Relaxed structures from a DFT study of these cases:
- cleavage on the (100) plane of CoSi2 (Fm-3m); fluorite-type structure
- the (100) surface of CoSi2 (Fm-3m); fluorite-type structure

They can include metastable forms, forms that only their symmetry keeps from distorting, and reference structures, such as a clean host or a free molecule. Many lattices were held, and may come from another functional. Learned potentials proposed many of the starting structures, and made any amorphous part.

The crystal (CoSi2), relaxed in r2SCAN with the lattice free:
{"group": "Fm-3m", "cell": {"a": 5.313}, "sites": [["Co", "4a", 0, 0, 0], ["Si", "8c", 0.25, 0.25, 0.25]]}

A slab (6 Co and 12 Si atoms), relaxed in r2SCAN with the first 4 atoms held:
18
Lattice="3.7567 0 0 0 3.7567 0 0 0 28.4" pbc="T T F"
Co 1.878 1.878 12.891
Si 1.878 0 14.219
Si 0 1.878 14.219
Co 0 0 15.547
Si 1.878 0 6.467
Co 1.878 1.878 7.534
Si 0 1.878 8.833
Si 1.878 0 8.943
Co 0 0 10.234
Si 1.878 0 11.569
Si 0 1.878 11.556
Si 1.878 0 16.882
Si 0 1.878 16.869
Co 1.878 1.878 18.204
Si 0 1.878 19.495
Si 1.878 0 19.605
Co 0 0 20.904
Si 0 1.878 21.971

A slab (6 Co and 12 Si atoms, net moment 0.4 μB), relaxed in r2SCAN with the first 6 atoms held:
18
Lattice="3.7567 0 0 0 3.7567 0 0 0 27.1" pbc="T T F"
Si 1.878 0 11.563
Si 0 1.878 11.563
Co 1.878 1.878 12.891
Si 1.878 0 14.219
Si 0 1.878 14.219
Co 0 0 15.547
Si 3.755 1.877 6.277
Si 1.877 3.754 6.277
Co 1.876 1.876 7.566
Si 3.755 1.877 8.901
Si 1.877 3.755 8.901
Co 3.756 3.756 10.213
Si 1.879 0.003 16.875
Si 0.003 1.879 16.875
Co 1.882 1.882 18.18
Si 1.883 0.003 19.538
Si 0.003 1.883 19.538
Co 0.005 0.005 20.776

The crystal (CoSi2), relaxed in PBEsol with the lattice free:
{"group": "Fm-3m", "cell": {"a": 5.315}, "sites": [["Co", "4a", 0, 0, 0], ["Si", "8c", 0.25, 0.25, 0.25]]}

The crystal (CoSi2), relaxed in RPBE with the lattice free:
{"group": "Fm-3m", "cell": {"a": 5.386}, "sites": [["Co", "4a", 0, 0, 0], ["Si", "8c", 0.25, 0.25, 0.25]]}

A slab (12 Co and 24 Si atoms, net moment 0.8 μB), relaxed in r2SCAN with the first 12 atoms held:
36
Lattice="3.7567 -3.7567 0 3.7567 3.7567 0 0 0 27.1" pbc="T T F"
Si 3.757 -1.878 11.563
Si 1.878 0 11.563
Si 5.635 0 11.563
Si 3.757 1.878 11.563
Co 1.878 -1.878 12.891
Co 1.878 1.878 12.891
Si 3.757 -1.878 14.219
Si 1.878 0 14.219
Si 5.635 0 14.219
Si 3.757 1.878 14.219
Co 0 0 15.547
Co 3.757 0 15.547
Si 3.757 -1.878 6.279
Si 1.878 0 6.279
Si 5.635 0 6.279
Si 3.757 1.878 6.279
Co 1.878 -1.878 7.568
Co 1.878 1.878 7.568
Si 3.757 -1.878 8.902
Si 1.878 0 8.902
Si 5.635 0 8.902
Si 3.757 1.878 8.902
Co 0 0 10.215
Co 3.757 0 10.215
Si 3.757 -1.878 16.874
Si 1.878 0 16.874
Si 5.635 0 16.874
Si 3.757 1.878 16.874
Co 1.878 -1.878 18.177
Co 1.878 1.878 18.177
Si 3.757 -1.878 19.534
Si 1.878 0 19.534
Si 5.635 0 19.534
Si 3.757 1.878 19.534
Co 0 0 20.77
Co 3.757 0 20.77

A slab (12 Co and 24 Si atoms), relaxed in r2SCAN with the first 10 atoms held:
36
Lattice="3.7567 -3.7567 0 3.7567 3.7567 0 0 0 28.4" pbc="T T F"
Si 3.755 -1.879 12.89
Si 1.877 0 12.89
Si 5.634 0 12.89
Si 3.755 1.878 12.89
Co 3.755 0 14.218
Co 7.512 0 14.218
Si 3.755 -1.879 15.547
Si 1.877 0 15.547
Si 5.634 0 15.547
Si 3.755 1.878 15.547
Co 5.634 -1.879 6.397
Si 3.752 -1.879 7.593
Si 1.877 -0.004 7.593
Si 5.634 0.003 7.593
Si 3.758 1.878 7.593
Co 3.755 0 8.903
Co 7.512 0 8.903
Si 3.759 -1.879 10.222
Si 1.877 0.003 10.222
Si 5.634 -0.004 10.222
Si 3.751 1.878 10.222
Co 5.634 -1.879 11.546
Co 5.634 1.878 11.533
Co 5.634 -1.879 16.904
Co 5.634 1.878 16.89
Si 3.751 -1.879 18.215
Si 1.877 -0.004 18.215
Si 5.634 0.003 18.215
Si 3.759 1.878 18.215
Co 3.755 0 19.534
Co 7.512 0 19.534
Si 3.758 -1.879 20.844
Si 1.877 0.003 20.844
Si 5.634 -0.004 20.844
Si 3.752 1.878 20.844
Co 5.634 1.878 22.039

A slab (12 Co and 24 Si atoms, net moment 0.8 μB), relaxed in r2SCAN with the first 12 atoms held:
36
Lattice="3.7567 0 0 0 7.5133 0 0 0 27.1" pbc="T T F"
Si 1.878 0 11.563
Si 0 1.878 11.563
Si 1.878 3.757 11.563
Si 0 5.635 11.563
Co 1.878 1.878 12.891
Co 1.878 5.635 12.891
Si 1.878 0 14.219
Si 0 1.878 14.219
Si 1.878 3.757 14.219
Si 0 5.635 14.219
Co 0 0 15.547
Co 0 3.757 15.547
Si 1.878 0 6.279
Si 0 1.878 6.279
Si 1.878 3.757 6.279
Si 0 5.635 6.279
Co 1.878 1.878 7.568
Co 1.878 5.635 7.568
Si 1.878 0 8.902
Si 0 1.878 8.902
Si 1.878 3.757 8.902
Si 0 5.635 8.902
Co 0 0 10.215
Co 0 3.757 10.215
Si 1.878 0 16.874
Si 0 1.878 16.874
Si 1.878 3.757 16.874
Si 0 5.635 16.874
Co 1.878 1.878 18.177
Co 1.878 5.635 18.177
Si 1.878 0 19.534
Si 0 1.878 19.534
Si 1.878 3.757 19.534
Si 0 5.635 19.534
Co 0 0 20.77
Co 0 3.757 20.77

A slab (12 Co and 24 Si atoms), relaxed in r2SCAN with the first 10 atoms held:
36
Lattice="3.7567 0 0 0 7.5133 0 0 0 28.4" pbc="T T F"
Si 1.877 0 12.89
Si 3.756 1.878 12.89
Si 1.877 3.757 12.89
Si 3.756 5.635 12.89
Co 3.756 0 14.218
Co 3.756 3.757 14.218
Si 1.877 0 15.547
Si 3.756 1.878 15.547
Si 1.877 3.757 15.547
Si 3.756 5.635 15.547
Co 1.877 1.878 6.378
Si 1.877 0.01 7.586
Si 3.756 1.878 7.56
Si 1.877 3.747 7.586
Si 3.756 5.635 7.668
Co 3.756 3.78 8.896
Co 3.756 7.49 8.896
Si 3.756 1.878 10.194
Si 1.877 3.76 10.214
Si 1.877 7.51 10.214
Si 3.756 5.635 10.252
Co 1.877 1.878 11.522
Co 1.877 5.635 11.548
Co 1.877 1.878 16.915
Co 1.877 5.635 16.889
Si 3.756 1.878 18.243
Si 1.877 3.76 18.223
Si 3.756 5.635 18.185
Si 1.877 7.51 18.223
Co 3.756 3.78 19.541
Co 3.756 7.49 19.541
Si 3.756 5.635 20.769
Si 1.877 0.01 20.851
Si 3.756 1.878 20.877
Si 1.877 3.747 20.851
Co 1.877 1.878 22.059

A slab (12 Co and 24 Si atoms, net moment 2.5 μB), relaxed in r2SCAN with the first 10 atoms held:
36
Lattice="3.7567 -3.7567 0 3.7567 3.7567 0 0 0 28.4" pbc="T T F"
Si 3.755 -1.879 12.89
Si 1.877 0 12.89
Si 5.634 0 12.89
Si 3.755 1.878 12.89
Co 3.755 0 14.218
Co 7.512 0 14.218
Si 3.755 -1.879 15.547
Si 1.877 0 15.547
Si 5.634 0 15.547
Si 3.755 1.878 15.547
Co 5.634 -1.879 6.346
Si 3.718 -1.879 7.58
Si 1.877 -0.037 7.58
Si 5.634 0.036 7.58
Si 3.792 1.878 7.58
Co 3.755 0 8.9
Co 7.512 0 8.9
Si 3.764 -1.879 10.224
Si 1.877 0.008 10.224
Si 5.634 -0.009 10.224
Si 3.747 1.878 10.224
Co 5.634 1.878 11.531
Co 5.634 -1.879 11.551
Co 5.634 -1.879 16.906
Co 5.634 1.878 16.885
Si 3.747 -1.879 18.212
Si 1.877 -0.009 18.212
Si 5.634 0.008 18.212
Si 3.764 1.878 18.212
Co 3.755 0 19.537
Co 7.512 0 19.537
Si 3.792 -1.879 20.857
Si 1.877 0.036 20.857
Si 5.634 -0.037 20.857
Si 3.718 1.878 20.857
Co 5.634 1.878 22.091
